Relaxed point defects in Zr3Ti2Si3 (Pnma)

Each is one defect in a periodic cell, named by the atoms that it adds and removes. Nearby atoms may have rearranged, and its site needn't be the most stable one. Unless it was free, the lattice is the bulk crystal's, which may come from another functional.

One Zr vacancy (Si24Ti16Zr23), relaxed in r2SCAN:
63
Lattice="0 -8.1006 -6.9958 10.1694 0 6.9958 20.3387 -16.2011 13.9916" pbc="T T T"
Ti 5.071 -10.126 -3.285
Si 3.304 -8.051 -3.017
Zr 5.718 -7.678 -1.362
Si 8.356 -12.118 -0.44
Si 8.43 -8.019 -0.437
Si 4.739 -6.071 0.67
Ti 7.22 -10.096 1.112
Zr 7.359 -6.079 1.222
Zr 4.472 -3.61 1.367
Zr 9.558 -11.724 2.098
Zr 12.364 -14.173 2.222
Zr 9.539 -8.505 2.17
Ti 12.335 -10.124 2.413
Si 9.882 -6.1 3.015
Si 6.829 -3.981 3.055
Ti 15.232 -18.237 3.709
Si 13.5 -16.105 3.943
Si 13.504 -12.247 3.95
Si 10.535 -10.032 4.186
Ti 7.954 -6.101 4.576
Zr 7.899 -2.007 4.699
Ti 10.793 -7.676 4.999
Zr 10.748 -4.565 5.12
Zr 15.878 -15.776 5.632
Zr 15.864 -12.58 5.635
Zr 12.979 -10.143 5.804
Ti 13.157 -6.131 5.857
Si 15.592 -10.131 6.341
Si 18.623 -16.183 6.498
Si 18.605 -20.334 6.556
Ti 10.149 -1.988 6.81
Ti 20.357 -22.283 7.246
Si 11.905 -8.204 7.429
Si 11.956 -3.886 7.52
Si 14.927 -14.177 7.667
Ti 17.413 -18.245 8.092
Zr 17.598 -14.182 8.115
Zr 14.61 -11.73 8.378
Zr 14.614 -8.532 8.352
Zr 19.718 -16.631 9.103
Zr 19.712 -19.869 9.163
Zr 22.603 -22.286 9.335
Ti 22.484 -18.205 9.38
Si 19.966 -14.176 9.867
Si 17 -12.102 10.033
Si 16.986 -8.179 10.041
Ti 15.278 -6.075 10.281
Si 23.651 -20.322 10.991
Si 20.698 -18.311 11.172
Ti 18.185 -14.179 11.607
Zr 18.069 -10.141 11.691
Zr 20.968 -15.805 11.866
Zr 20.966 -12.548 11.868
Zr 26.064 -20.681 12.633
Zr 23.161 -18.194 12.805
Ti 23.271 -14.174 12.899
Si 25.774 -18.224 13.334
Ti 20.323 -10.138 13.794
Si 22.089 -16.256 14.479
Si 22.081 -12.096 14.478
Zr 24.796 -16.622 15.372
Si 27.172 -16.253 17.023
Ti 25.422 -14.179 17.304

One Ti vacancy (Si24Ti15Zr24, net moment 1.1 μB), relaxed in r2SCAN:
63
Lattice="0 -8.1006 -6.9958 10.1694 0 6.9958 20.3387 -16.2011 13.9916" pbc="T T T"
Ti 5.065 -10.17 -3.288
Si 3.278 -8.13 -3.019
Zr 5.676 -7.65 -1.563
Si 8.411 -8.044 -0.471
Si 8.42 -12.249 -0.43
Ti 10.195 -14.176 0.231
Si 4.77 -6.075 0.54
Ti 7.253 -10.112 1.1
Zr 7.347 -6.075 1.17
Zr 4.455 -3.647 1.355
Zr 9.541 -8.521 2.136
Zr 9.551 -11.714 2.152
Zr 12.449 -14.176 2.29
Ti 12.309 -10.158 2.403
Si 9.842 -6.075 2.841
Si 6.837 -4.001 3.024
Ti 15.234 -18.182 3.708
Si 13.516 -16.113 3.958
Si 13.516 -12.239 3.958
Si 10.517 -10.125 4.173
Ti 8.021 -6.075 4.604
Zr 7.908 -2.065 4.703
Zr 10.774 -7.675 4.878
Zr 10.774 -4.476 4.878
Zr 15.887 -15.79 5.636
Zr 15.887 -12.562 5.636
Zr 12.983 -10.15 5.818
Ti 13.023 -6.075 5.938
Si 15.603 -10.08 6.355
Si 18.58 -20.308 6.525
Si 18.589 -16.103 6.566
Ti 10.157 -2.021 6.804
Ti 20.344 -22.277 7.199
Si 11.909 -8.176 7.459
Si 11.909 -3.975 7.459
Si 14.887 -14.176 7.633
Ti 17.423 -18.24 8.096
Zr 17.45 -14.176 8.296
Zr 14.642 -11.739 8.437
Zr 14.625 -8.504 8.351
Zr 19.71 -19.831 9.132
Zr 19.72 -16.638 9.148
Zr 22.682 -22.277 9.402
Ti 22.479 -18.194 9.399
Si 20.006 -14.176 9.835
Si 17.039 -11.984 9.999
Si 17.006 -8.15 10.02
Ti 15.274 -6.075 10.261
Si 23.616 -20.222 10.973
Si 20.686 -18.227 11.169
Ti 18.278 -14.176 11.651
Zr 18.077 -10.086 11.699
Zr 20.985 -15.775 11.871
Zr 20.985 -12.577 11.871
Zr 26.015 -20.702 12.429
Zr 23.152 -18.202 12.813
Ti 23.272 -14.176 12.896
Si 25.772 -18.272 13.35
Ti 20.326 -10.13 13.8
Si 22.09 -16.248 14.477
Si 22.09 -12.104 14.477
Zr 24.812 -16.613 15.432
Si 27.208 -16.368 16.994

One Si vacancy (Si23Ti16Zr24, net moment 1.5 μB), relaxed in r2SCAN:
63
Lattice="0 -8.1006 -6.9958 10.1694 0 6.9958 20.3387 -16.2011 13.9916" pbc="T T T"
Ti 5.061 -10.082 -3.335
Si 3.337 -8.017 -3.036
Zr 5.713 -7.687 -1.358
Si 8.428 -12.209 -0.459
Si 8.417 -8.043 -0.46
Ti 10.181 -14.176 0.224
Si 4.73 -6.075 0.669
Ti 7.222 -10.173 1.097
Zr 7.338 -6.075 1.198
Zr 4.443 -3.592 1.358
Zr 9.545 -11.722 2.134
Zr 9.528 -8.532 2.132
Zr 12.441 -14.176 2.299
Ti 12.342 -10.073 2.38
Si 9.766 -6.075 2.855
Si 6.807 -3.956 3.023
Ti 15.23 -18.27 3.661
Si 13.52 -16.152 3.939
Si 13.52 -12.2 3.939
Si 10.526 -10.134 4.156
Ti 7.995 -6.075 4.626
Zr 7.895 -2.017 4.684
Zr 10.786 -7.674 4.868
Zr 10.786 -4.477 4.868
Zr 15.897 -15.758 5.615
Zr 15.897 -12.594 5.615
Zr 12.986 -10.145 5.792
Ti 13.085 -6.075 5.923
Si 15.583 -10.157 6.347
Si 18.587 -20.309 6.536
Si 18.597 -16.143 6.537
Ti 10.162 -2.011 6.788
Ti 20.301 -22.277 7.202
Si 11.914 -8.187 7.457
Si 11.914 -3.964 7.457
Ti 17.392 -18.179 8.092
Zr 17.51 -14.176 8.174
Zr 14.633 -11.997 8.313
Zr 14.613 -8.559 8.354
Zr 19.697 -19.82 9.128
Zr 19.714 -16.63 9.13
Zr 22.509 -22.277 9.365
Ti 22.511 -18.279 9.376
Si 19.988 -14.176 9.834
Si 16.995 -12.119 10.012
Si 16.976 -8.195 10.019
Ti 15.255 -6.075 10.295
Si 23.676 -20.335 10.956
Si 20.696 -18.218 11.152
Ti 18.212 -14.176 11.619
Zr 18.064 -10.134 11.68
Zr 20.987 -15.761 11.862
Zr 20.987 -12.591 11.862
Zr 26.051 -20.665 12.634
Zr 23.156 -18.207 12.787
Ti 23.354 -14.176 12.925
Si 25.753 -18.195 13.343
Ti 20.331 -10.14 13.784
Si 22.092 -16.219 14.456
Si 22.092 -12.133 14.456
Zr 24.802 -16.355 15.309
Si 27.164 -16.233 17.007
Ti 25.45 -14.176 17.329
